Relaxed structures: Fm-3m RbBr(110) on Fd-3m MgAl2O4(110)

3 cells of RbBr(110) on 2 of MgAl2O4(110), with [1-1-2] along [001]; the film is strained by −4.0% and −4.0% in the plane and +3.3% along its normal. The learned potential PET-MAD placed the film on the substrate, for up to three pairs of terminations. DFT then relaxed up to 6 Å on each side of the interface, with the rest of the substrate held and the rest of the film rigid, and the same atoms of each slab alone.

The interface (56 Al, 24 Br, 28 Mg, 112 O and 24 Rb atoms), relaxed in r2SCAN+rVV10:
244
Lattice="0 8.0617 0 -11.401 0 0 0 0 53.76" pbc="T T F"
O -7.704 4.549 7.049
O -2.004 4.549 7.049
O -8.472 1.198 7.254
O -2.772 1.198 7.254
Al -8.395 3.001 7.382
Al -2.694 3.001 7.382
Mg -8.451 5.984 8.248
Mg -2.751 5.984 8.248
O -9.925 2.97 8.312
O -4.225 2.97 8.312
Mg -5.924 4.125 8.301
Mg -0.223 4.125 8.301
Al -9.83 0.89 8.528
Al -4.129 0.89 8.528
O -9.999 7.169 8.457
O -4.298 7.169 8.457
O -7.023 7.204 8.565
O -1.322 7.204 8.565
Al -7.235 0.88 8.67
Al -1.535 0.88 8.67
O -7.191 2.736 8.713
O -1.491 2.736 8.713
O -11.335 0.906 9.589
O -5.634 0.906 9.589
Al -11.342 6.991 9.741
Al -5.642 6.991 9.741
O -8.62 1.151 9.871
O -2.92 1.151 9.871
Al -8.533 3.035 10.016
Al -2.833 3.035 10.016
O -8.538 4.902 9.996
O -2.838 4.902 9.996
O -11.397 5.119 9.969
O -5.697 5.119 9.969
Mg -11.393 1.99 11.253
Mg -5.693 1.99 11.253
O -9.838 3.14 11.31
O -4.138 3.14 11.31
Al -9.982 5.048 11.277
Al -4.281 5.048 11.277
Al -7.115 5.063 11.29
Al -1.414 5.063 11.29
O -10.142 6.923 11.281
O -6.945 6.942 11.302
O -4.442 6.923 11.281
O -1.244 6.942 11.302
O -7.262 3.13 11.362
O -1.561 3.13 11.362
Mg -8.552 7.974 11.356
Mg -2.851 7.974 11.356
O -8.551 4.93 12.564
O -2.85 4.93 12.564
O -5.7 5.147 12.564
O 0 5.147 12.564
Al -8.551 3.023 12.717
Al -2.85 3.023 12.717
Al -5.7 7.054 12.717
Al 0 7.054 12.717
O -5.7 0.899 12.871
O 0 0.899 12.871
O -8.551 1.116 12.871
O -2.85 1.116 12.871
Al -9.976 1.008 14.143
Al -7.126 1.008 14.143
Al -4.275 1.008 14.143
Al -1.425 1.008 14.143
O -9.823 2.915 14.143
O -7.279 2.915 14.143
O -4.122 2.915 14.143
O -1.578 2.915 14.143
Mg -5.7 4.031 14.143
Mg 0 4.031 14.143
Mg -8.551 6.046 14.143
Mg -2.85 6.046 14.143
O -10.129 7.162 14.143
O -6.972 7.162 14.143
O -4.429 7.162 14.143
O -1.272 7.162 14.143
O -5.7 0.899 15.414
O 0 0.899 15.414
O -8.551 1.116 15.414
O -2.85 1.116 15.414
Al -8.551 3.023 15.568
Al -2.85 3.023 15.568
Al -5.7 7.054 15.568
Al 0 7.054 15.568
O -8.551 4.93 15.721
O -2.85 4.93 15.721
O -5.7 5.147 15.721
O 0 5.147 15.721
Mg -8.551 0 16.993
Mg -2.85 0 16.993
Mg -5.7 2.015 16.993
Mg 0 2.015 16.993
O -9.823 3.131 16.993
O -7.279 3.131 16.993
O -4.122 3.131 16.993
O -1.578 3.131 16.993
Al -9.976 5.039 16.993
Al -7.126 5.039 16.993
Al -4.275 5.039 16.993
Al -1.425 5.039 16.993
O -10.129 6.946 16.993
O -6.972 6.946 16.993
O -4.429 6.946 16.993
O -1.272 6.946 16.993
O -8.551 4.93 18.265
O -2.85 4.93 18.265
O -5.7 5.147 18.265
O 0 5.147 18.265
Al -8.551 3.023 18.418
Al -2.85 3.023 18.418
Al -5.7 7.054 18.418
Al 0 7.054 18.418
O -5.7 0.899 18.571
O 0 0.899 18.571
O -8.551 1.116 18.571
O -2.85 1.116 18.571
Al -9.976 1.008 19.843
Al -7.126 1.008 19.843
Al -4.275 1.008 19.843
Al -1.425 1.008 19.843
O -9.823 2.915 19.843
O -7.279 2.915 19.843
O -4.122 2.915 19.843
O -1.578 2.915 19.843
Mg -5.7 4.031 19.843
Mg 0 4.031 19.843
Mg -8.551 6.046 19.843
Mg -2.85 6.046 19.843
O -10.129 7.162 19.843
O -6.972 7.162 19.843
O -4.429 7.162 19.843
O -1.272 7.162 19.843
O -5.7 0.899 21.115
O 0 0.899 21.115
O -8.551 1.116 21.115
O -2.85 1.116 21.115
Al -8.551 3.023 21.268
Al -2.85 3.023 21.268
Al -5.7 7.054 21.268
Al 0 7.054 21.268
O -8.551 4.93 21.422
O -2.85 4.93 21.422
O -5.7 5.147 21.422
O 0 5.147 21.422
O -9.83 3.142 22.636
Mg -8.55 7.98 22.638
Mg -2.854 7.963 22.607
Mg -5.699 1.98 22.741
Mg -0.003 2.021 22.702
O -7.261 3.141 22.672
O -4.143 3.138 22.692
O -1.577 3.136 22.654
Al -4.281 5.049 22.708
Al -1.419 5.048 22.688
Al -9.982 5.053 22.7
Al -7.126 5.061 22.717
O -10.14 6.924 22.681
O -6.943 6.945 22.726
O -4.462 6.936 22.726
O -1.257 6.923 22.673
Al -2.834 3.031 24.043
Al -8.572 3.057 23.987
O -8.564 4.927 24.007
O -2.841 4.907 23.975
O -5.701 5.111 24.032
O -0.003 5.115 23.994
O -2.909 1.13 24.083
O -8.527 1.163 24.12
Al -11.378 6.988 24.202
O -11.394 0.851 24.265
Al -5.71 6.976 24.302
O -5.7 0.994 24.505
Al -9.893 0.909 25.329
Al -1.542 0.853 25.289
O -10.014 2.812 25.338
Al -7.291 0.917 25.434
Al -4.114 0.895 25.415
O -1.441 2.677 25.367
O -1.327 7.188 25.423
O -7.304 2.956 25.492
O -10.048 7.221 25.464
O -7.083 7.209 25.523
O -4.33 7.171 25.532
O -4.04 2.934 25.592
Mg -5.666 3.998 25.624
Mg -0.166 4.119 25.659
Mg -2.752 5.959 25.656
Mg -8.62 6.001 25.833
Al -8.752 3.054 26.561
O -2.812 1.093 26.696
O -8.602 1.263 26.744
Al -2.59 2.966 26.775
O -1.918 4.618 26.858
O -9.156 4.579 27.189
Br -5.555 4.598 28.164
Rb -3.723 7.528 28.779
Rb -0.004 5.26 28.968
Br -2.15 2.565 29.269
Rb -7.771 2.361 29.521
Br -9.712 7.903 29.594
Br -5.69 0.936 31.586
Br -2.135 6.428 31.631
Rb -0.303 1.117 31.744
Rb -4.04 3.792 31.67
Rb -7.795 6.446 31.715
Br -9.71 3.788 31.765
Rb -7.814 2.411 34.207
Br -2.113 2.411 34.207
Br -5.913 5.099 34.207
Rb -0.213 5.099 34.207
Br -9.714 7.786 34.207
Rb -4.013 7.786 34.207
Br -5.913 1.068 36.712
Rb -0.213 1.068 36.712
Br -9.714 3.755 36.712
Rb -4.013 3.755 36.712
Rb -7.814 6.442 36.712
Br -2.113 6.442 36.712
Rb -7.814 2.411 39.217
Br -2.113 2.411 39.217
Br -5.913 5.099 39.217
Rb -0.213 5.099 39.217
Br -9.714 7.786 39.217
Rb -4.013 7.786 39.217
Br -5.913 1.068 41.722
Rb -0.213 1.068 41.722
Br -9.714 3.755 41.722
Rb -4.013 3.755 41.722
Rb -7.814 6.442 41.722
Br -2.113 6.442 41.722
Rb -7.804 2.416 44.256
Br -2.112 2.426 44.261
Br -5.912 5.114 44.261
Rb -0.203 5.103 44.256
Br -9.713 7.801 44.261
Rb -4.004 7.79 44.256
Br -5.904 1.065 46.703
Rb -0.22 1.075 46.689
Br -9.705 3.753 46.703
Rb -4.021 3.762 46.689
Rb -7.821 6.449 46.689
Br -2.104 6.44 46.703

The strained slab of Fm-3m RbBr(110) alone (24 Br and 24 Rb atoms), relaxed in r2SCAN+rVV10:
48
Lattice="0 8.0617 0 -11.401 0 0 0 0 30.72" pbc="T T F"
Rb -7.839 2.431 6.644
Br -2.08 2.394 6.616
Br -5.877 5.081 6.614
Rb -0.247 5.127 6.649
Br -9.682 7.765 6.616
Rb -4.03 7.8 6.644
Br -5.923 1.076 9.067
Rb -0.189 1.062 9.068
Rb -3.991 3.749 9.066
Br -9.727 3.767 9.075
Rb -7.793 6.426 9.06
Br -2.123 6.462 9.083
Rb -7.813 2.409 11.61
Br -2.113 2.409 11.61
Br -5.913 5.096 11.61
Rb -0.213 5.096 11.61
Br -9.714 7.783 11.61
Rb -4.013 7.783 11.61
Br -5.913 1.065 14.115
Rb -0.213 1.065 14.115
Br -9.714 3.752 14.115
Rb -4.013 3.752 14.115
Rb -7.813 6.439 14.115
Br -2.113 6.439 14.115
Rb -7.813 2.409 16.621
Br -2.113 2.409 16.621
Br -5.913 5.096 16.621
Rb -0.213 5.096 16.621
Br -9.714 7.783 16.621
Rb -4.013 7.783 16.621
Br -5.913 1.065 19.126
Rb -0.213 1.065 19.126
Br -9.714 3.752 19.126
Rb -4.013 3.752 19.126
Rb -7.813 6.439 19.126
Br -2.113 6.439 19.126
Rb -7.804 2.413 21.659
Br -2.112 2.424 21.665
Br -5.912 5.111 21.665
Rb -0.203 5.1 21.659
Br -9.713 7.798 21.665
Rb -4.004 7.787 21.659
Br -5.904 1.063 24.106
Rb -0.22 1.072 24.093
Br -9.704 3.75 24.106
Rb -4.02 3.76 24.093
Rb -7.821 6.447 24.093
Br -2.104 6.437 24.106
